Relaxed crystal structures

Ag13Ga5 (Pm), relaxed in r2SCAN:
{"group": "Pm", "cell": {"a": 7.786, "b": 2.893, "c": 13.458, "beta": 90.03}, "sites": [["Ag", "1a", 0, 0, 0], ["Ag", "1a", 0.0023, 0, 0.6951], ["Ag", "1a", 0.0458, 0, 0.35], ["Ag", "1a", 0.3527, 0, 0.0155], ["Ag", "1a", 0.5013, 0, 0.5008], ["Ag", "1a", 0.5074, 0, 0.201], ["Ag", "1a", 0.5533, 0, 0.8455], ["Ag", "1b", 0.1662, 0.5, 0.1699], ["Ag", "1b", 0.1701, 0.5, 0.53], ["Ag", "1b", 0.2128, 0.5, 0.8452], ["Ag", "1b", 0.6709, 0.5, 0.6654], ["Ag", "1b", 0.6738, 0.5, 0.031], ["Ag", "1b", 0.7156, 0.5, 0.3509], ["Ga", "1a", 0.3517, 0, 0.6834], ["Ga", "1a", 0.8504, 0, 0.5154], ["Ga", "1a", 0.8517, 0, 0.1812], ["Ga", "1b", 0.3495, 0.5, 0.3474], ["Ga", "1b", 0.8535, 0.5, 0.8493]]}

LiMgPdGa (F-43m), relaxed in r2SCAN:
{"group": "F-43m", "cell": {"a": 6.217}, "sites": [["Li", "4a", 0, 0, 0], ["Mg", "4c", 0.25, 0.25, 0.25], ["Pd", "4b", 0.5, 0.5, 0.5], ["Ga", "4d", 0.75, 0.75, 0.75]]}

Y4Ag3Ga (R-3m), relaxed in r2SCAN:
{"group": "R-3m", "cell": {"a": 5.103, "c": 25.147}, "sites": [["Y", "6c", 0, 0, 0.1262], ["Y", "6c", 0, 0, 0.376], ["Ag", "3a", 0, 0, 0], ["Ag", "6c", 0, 0, 0.2513], ["Ga", "3b", 0, 0, 0.5]]}

V6RuGa (Pm-3), relaxed in r2SCAN:
{"group": "Pm-3", "cell": {"a": 4.742}, "sites": [["V", "6f", 0.2462, 0, 0.5], ["Ru", "1a", 0, 0, 0], ["Ga", "1b", 0.5, 0.5, 0.5]]}

V6RuGa (P4/mmm), relaxed in r2SCAN:
{"group": "P4/mmm", "cell": {"a": 4.235, "c": 5.954}, "sites": [["Ru", "1a", 0, 0, 0], ["Ga", "1d", 0.5, 0.5, 0.5], ["V", "1c", 0.5, 0.5, 0], ["V", "1b", 0, 0, 0.5], ["V", "4i", 0, 0.5, 0.2416]]}
